Relaxed structures: Ima2 Ca2Ga2O5(010) on R-3 MgPdF6(01-12)

1 cell of Ca2Ga2O5(010) on 3 of MgPdF6(01-12), with [001] along [01-1-1]; the film is strained by +0.0% and −0.7% in the plane and +0.3% along its normal. The learned potential PET-MAD placed the film on the substrate, for up to three pairs of terminations. DFT then relaxed up to 6 Å on each side of the interface, with the rest of the substrate held and the rest of the film rigid, and the same atoms of each slab alone.

The interface (28 Ca, 108 F, 28 Ga, 18 Mg, 70 O and 18 Pd atoms), relaxed in r2SCAN+rVV10:
270
Lattice="0 5.3086 0 -14.577 0 0 0 0 56" pbc="T T F"
F -10.405 2.333 7.464
F -5.546 2.333 7.464
F -0.687 2.333 7.464
F -13.699 0.51 8.647
F -8.84 0.51 8.647
F -3.981 0.51 8.647
F -13.025 3.158 8.649
F -8.166 3.158 8.649
F -3.307 3.158 8.649
Pd -14.569 2.142 9.18
Pd -9.71 2.142 9.18
Pd -4.851 2.142 9.18
Mg -12.227 4.762 9.398
Mg -7.368 4.762 9.398
Mg -2.509 4.762 9.398
F -11.254 1.123 9.689
F -6.395 1.123 9.689
F -1.536 1.123 9.689
F -10.553 3.791 9.697
F -5.694 3.791 9.697
F -0.835 3.791 9.697
F -13.856 1.931 10.999
F -8.997 1.931 10.999
F -4.138 1.931 10.999
F -12.947 4.591 11.167
F -8.088 4.591 11.167
F -3.229 4.591 11.167
F -10.618 0.047 12.302
F -5.759 0.047 12.302
F -0.9 0.047 12.302
F -11.336 2.742 12.326
F -6.477 2.742 12.326
F -1.618 2.742 12.326
Mg -14.573 1.725 12.844
Mg -9.714 1.725 12.844
Mg -4.855 1.725 12.844
Pd -12.156 4.377 12.898
Pd -7.297 4.377 12.898
Pd -2.438 4.377 12.898
F -12.968 0.714 13.422
F -8.109 0.714 13.422
F -3.25 0.714 13.422
F -13.703 3.404 13.437
F -8.845 3.404 13.437
F -3.985 3.404 13.437
F -11.412 4.155 14.643
F -6.553 4.155 14.643
F -1.694 4.155 14.643
F -10.454 1.514 14.707
F -5.595 1.514 14.707
F -0.736 1.514 14.707
F -13.021 2.265 15.913
F -8.162 2.265 15.913
F -3.303 2.265 15.913
F -13.757 4.954 15.927
F -8.898 4.954 15.927
F -4.039 4.954 15.927
Pd -9.718 1.292 16.461
Pd -4.859 1.292 16.461
Pd 0 1.292 16.461
Mg -12.147 3.946 16.461
Mg -7.288 3.946 16.461
Mg -2.429 3.946 16.461
F -11.274 0.319 17.009
F -6.415 0.319 17.009
F -1.556 0.319 17.009
F -10.538 2.938 16.995
F -5.679 2.938 16.995
F -0.82 2.938 16.995
F -13.841 1.07 18.215
F -8.982 1.07 18.215
F -4.123 1.07 18.215
F -12.883 3.737 18.279
F -8.024 3.737 18.279
F -3.165 3.737 18.279
F -11.327 1.869 19.5
F -6.468 1.869 19.5
F -1.609 1.869 19.5
F -10.591 4.488 19.486
F -5.732 4.488 19.486
F -0.873 4.488 19.486
Mg -9.718 0.861 20.034
Mg -4.859 0.861 20.034
Mg 0 0.861 20.034
Pd -12.147 3.515 20.034
Pd -7.288 3.515 20.034
Pd -2.429 3.515 20.034
F -13.703 2.543 20.582
F -8.845 2.543 20.582
F -3.985 2.543 20.582
F -12.968 5.162 20.567
F -8.109 5.162 20.567
F -3.25 5.162 20.567
F -11.412 3.293 21.788
F -6.553 3.293 21.788
F -1.694 3.293 21.788
F -10.454 0.653 21.852
F -5.595 0.653 21.852
F -0.736 0.653 21.852
F -13.021 1.403 23.058
F -8.162 1.403 23.058
F -3.303 1.403 23.058
F -13.757 4.093 23.072
F -8.898 4.093 23.072
F -4.039 4.093 23.072
Pd -14.569 0.429 23.606
Pd -9.721 0.427 23.628
Pd -4.849 0.434 23.576
Mg -7.3 3.083 23.602
Mg -2.421 3.083 23.635
Mg -12.158 3.08 23.657
F -5.666 2.073 24.128
F -6.416 4.787 24.116
F -10.549 2.065 24.165
F -0.806 2.067 24.155
F -11.283 4.773 24.164
F -1.529 4.76 24.186
F -4.024 0.225 25.282
F -13.836 0.2 25.361
F -9.052 0.195 25.415
F -8.123 2.802 25.382
F -12.944 2.861 25.514
F -3.109 2.901 25.467
F -5.797 3.674 26.376
F -6.547 0.988 26.608
F -11.313 1.038 26.701
F -10.645 3.703 26.676
F -1.601 0.976 26.787
Mg -4.925 0.025 26.933
F -0.952 3.615 27.043
Pd -7.281 2.708 27.097
Mg -0.014 5.3 27.155
Pd -2.591 2.631 27.32
Pd -12.144 2.661 27.265
Mg -9.79 0.06 27.443
F -4.191 1.635 27.662
F -8.08 4.345 27.746
F -12.985 4.325 27.788
F -8.787 1.787 27.864
F -3.811 4.181 27.947
F -13.633 1.529 27.987
F -6.425 2.795 28.821
F -11.237 2.437 28.93
F -2.238 2.455 29.256
O -10.004 5.062 29.393
O -2.176 5.066 29.556
Ca -8.145 3.788 30.185
Ca -4.128 3.77 30.243
O -4.603 0.782 30.337
O -13.537 3.261 30.273
O -7.748 0.762 30.417
Ga -13.484 1.52 30.545
Ga -9.652 0.943 30.753
Ga -2.709 0.979 30.786
Ca -11.502 3.899 30.77
Ca -0.931 3.819 30.916
O -11.962 0.816 31.13
O -0.469 0.859 31.143
Ga -6.168 1.288 31.094
O -6.15 3.17 31.342
O -9.626 2.581 31.627
O -2.821 2.506 31.863
O -2.766 5.139 32.314
O -9.673 5.182 32.303
O -6.182 0.506 32.833
Ga -6.197 3.939 33.038
O -11.866 3.483 33.093
O -0.532 3.475 33.16
Ca -11.437 1.063 33.331
Ca -0.996 1.056 33.373
Ga -9.836 3.69 33.435
Ga -2.604 3.675 33.481
Ca -8.228 1.097 33.653
Ca -4.163 1.108 33.665
O -7.799 3.491 33.82
O -4.638 3.485 33.882
Ga -13.477 3.882 33.851
O -13.492 0.443 34.171
O -10.018 2.291 34.796
O -2.39 2.302 34.846
O -10.057 4.931 34.927
O -2.343 4.942 34.929
O -13.493 3.108 35.571
O -7.789 0.845 35.861
O -4.609 0.827 35.866
Ga -13.487 1.237 35.869
Ca -8.282 3.71 36.109
Ca -4.121 3.693 36.107
Ga -9.844 0.99 36.26
Ga -2.557 0.989 36.261
Ca -11.409 3.696 36.413
Ca -0.993 3.711 36.412
O -11.898 0.825 36.654
O -0.499 0.844 36.659
Ga -6.198 1.236 36.653
O -6.204 3.108 36.951
O -9.638 2.322 37.636
O -2.773 2.328 37.632
O -9.636 4.976 37.678
O -2.773 4.982 37.682
O -6.205 0.454 38.365
O -11.897 3.481 38.661
O -0.5 3.5 38.655
Ga -6.198 3.891 38.663
Ca -11.409 1.039 38.902
Ca -0.993 1.056 38.903
Ga -9.846 3.643 39.056
Ga -2.555 3.644 39.054
Ca -4.121 1.042 39.208
Ca -8.282 1.056 39.207
O -4.609 3.479 39.448
Ga -13.487 3.89 39.447
O -7.788 3.498 39.454
O -13.493 0.453 39.746
O -10.062 4.983 40.426
O -2.35 4.976 40.43
O -10.062 2.328 40.476
O -2.347 2.322 40.472
O -13.493 3.108 41.159
O -7.789 0.845 41.45
O -4.609 0.827 41.455
Ga -13.487 1.237 41.457
Ca -8.282 3.71 41.698
Ca -4.121 3.693 41.696
Ga -9.844 0.99 41.849
Ga -2.557 0.989 41.85
Ca -11.409 3.696 42.002
Ca -0.993 3.711 42.001
O -11.898 0.825 42.242
O -0.499 0.844 42.248
Ga -6.198 1.236 42.242
O -6.204 3.108 42.54
O -9.638 2.322 43.225
O -2.773 2.328 43.221
O -9.636 4.976 43.267
O -2.773 4.982 43.271
O -6.205 0.467 43.954
O -11.928 3.431 44.241
O -0.481 3.435 44.239
Ga -6.202 3.903 44.251
Ca -11.455 1.085 44.444
Ca -0.953 1.091 44.447
Ga -9.842 3.64 44.652
Ga -2.566 3.644 44.65
Ca -8.302 1.039 44.809
Ca -4.107 1.04 44.811
O -7.806 3.509 45.029
O -4.598 3.509 45.027
Ga -13.493 3.934 45.046
O -13.493 0.502 45.353
O -10.23 5.031 45.832
O -2.175 5.028 45.835
O -9.949 2.381 46.288
O -2.462 2.379 46.291
O -13.494 3.259 46.778
O -7.757 0.741 47.004
O -4.665 0.732 46.998
Ga -13.49 1.349 47.049
Ga -10.046 0.804 47.362
Ga -2.354 0.803 47.363
Ca -8.152 3.798 47.355
Ca -4.256 3.799 47.355
Ga -6.208 1.401 47.565
Ca -11.411 3.6 47.68
Ca -0.995 3.6 47.682
O -11.887 1.177 47.87
O -0.517 1.176 47.87
O -6.204 3.064 48.155
O -9.762 4.77 48.545
O -2.645 4.773 48.545

The strained slab of Ima2 Ca2Ga2O5(010) alone (28 Ca, 28 Ga and 70 O atoms), relaxed in r2SCAN+rVV10:
126
Lattice="0 5.3086 0 -14.577 0 0 0 0 32" pbc="T T F"
O -9.949 4.792 6.524
O -2.492 4.792 6.525
O -13.508 3.088 6.915
O -7.829 1.171 7.203
O -4.611 1.173 7.203
Ca -8.3 3.616 7.345
Ca -4.14 3.615 7.348
Ga -13.508 1.424 7.499
Ga -9.675 0.827 7.701
Ga -2.765 0.827 7.702
Ca -11.563 3.814 7.709
Ca -0.876 3.814 7.708
O -11.954 0.765 8.048
O -0.484 0.764 8.048
Ga -6.22 1.364 7.998
O -6.221 3.279 8.258
O -9.77 2.434 8.721
O -2.668 2.433 8.72
O -9.529 5.093 9.263
O -2.912 5.092 9.264
O -6.22 0.526 9.695
O -11.907 3.523 10.028
O -0.533 3.521 10.027
Ga -6.22 3.958 9.988
Ca -11.413 1.047 10.251
Ca -1.026 1.048 10.251
Ga -9.875 3.665 10.407
Ga -2.563 3.664 10.406
Ca -8.244 1.114 10.61
Ca -4.196 1.109 10.613
O -7.786 3.46 10.793
O -4.656 3.457 10.792
Ga -13.508 3.911 10.806
O -13.509 0.474 11.097
O -10.051 2.295 11.757
O -2.393 2.295 11.756
O -10.081 4.938 11.863
O -2.353 4.939 11.863
O -13.511 3.111 12.51
O -7.807 0.848 12.8
O -4.627 0.83 12.806
Ga -13.505 1.24 12.808
Ca -8.3 3.713 13.049
Ca -4.139 3.696 13.047
Ga -9.862 0.993 13.2
Ga -2.576 0.992 13.201
Ca -11.427 3.699 13.353
Ca -1.012 3.714 13.352
O -11.916 0.828 13.593
O -0.518 0.847 13.599
Ga -6.216 1.239 13.592
O -6.223 3.111 13.891
O -9.657 2.325 14.575
O -2.792 2.331 14.571
O -9.654 4.979 14.617
O -2.792 4.985 14.621
O -6.223 0.457 15.304
O -11.915 3.484 15.6
O -0.518 3.503 15.595
Ga -6.217 3.894 15.602
Ca -11.427 1.042 15.841
Ca -1.012 1.059 15.843
Ga -9.864 3.647 15.995
Ga -2.574 3.647 15.994
Ca -4.139 1.044 16.147
Ca -8.3 1.059 16.146
O -7.806 3.501 16.393
O -4.628 3.482 16.387
Ga -13.505 3.893 16.387
O -13.511 0.456 16.685
O -10.08 2.331 17.416
O -2.366 2.325 17.412
O -10.08 4.986 17.366
O -2.368 4.979 17.37
O -13.511 3.111 18.099
O -7.807 0.848 18.389
O -4.627 0.83 18.394
Ga -13.505 1.24 18.397
Ca -8.3 3.713 18.637
Ca -4.139 3.696 18.635
Ga -9.862 0.993 18.788
Ga -2.576 0.992 18.79
Ca -11.427 3.699 18.941
Ca -1.012 3.714 18.94
O -11.916 0.828 19.182
O -0.518 0.847 19.187
Ga -6.216 1.239 19.181
O -6.223 3.111 19.48
O -9.657 2.325 20.164
O -2.792 2.331 20.16
O -9.654 4.979 20.206
O -2.792 4.985 20.21
O -6.223 0.47 20.894
O -11.946 3.434 21.18
O -0.499 3.438 21.179
Ga -6.221 3.906 21.191
Ca -11.474 1.088 21.383
Ca -0.971 1.093 21.387
Ga -9.861 3.643 21.592
Ga -2.584 3.647 21.59
Ca -8.321 1.042 21.749
Ca -4.125 1.043 21.75
O -7.824 3.511 21.968
O -4.616 3.511 21.967
Ga -13.511 3.937 21.986
O -13.511 0.505 22.292
O -10.249 5.034 22.772
O -2.193 5.031 22.774
O -9.967 2.384 23.228
O -2.48 2.382 23.23
O -13.513 3.262 23.717
O -7.775 0.744 23.943
O -4.683 0.735 23.937
Ga -13.508 1.352 23.988
Ga -10.064 0.807 24.302
Ga -2.373 0.806 24.302
Ca -8.17 3.801 24.295
Ca -4.275 3.802 24.294
Ga -6.226 1.404 24.504
Ca -11.43 3.603 24.619
Ca -1.013 3.603 24.622
O -11.905 1.18 24.809
O -0.535 1.179 24.809
O -6.222 3.067 25.095
O -9.78 4.773 25.484
O -2.664 4.776 25.485
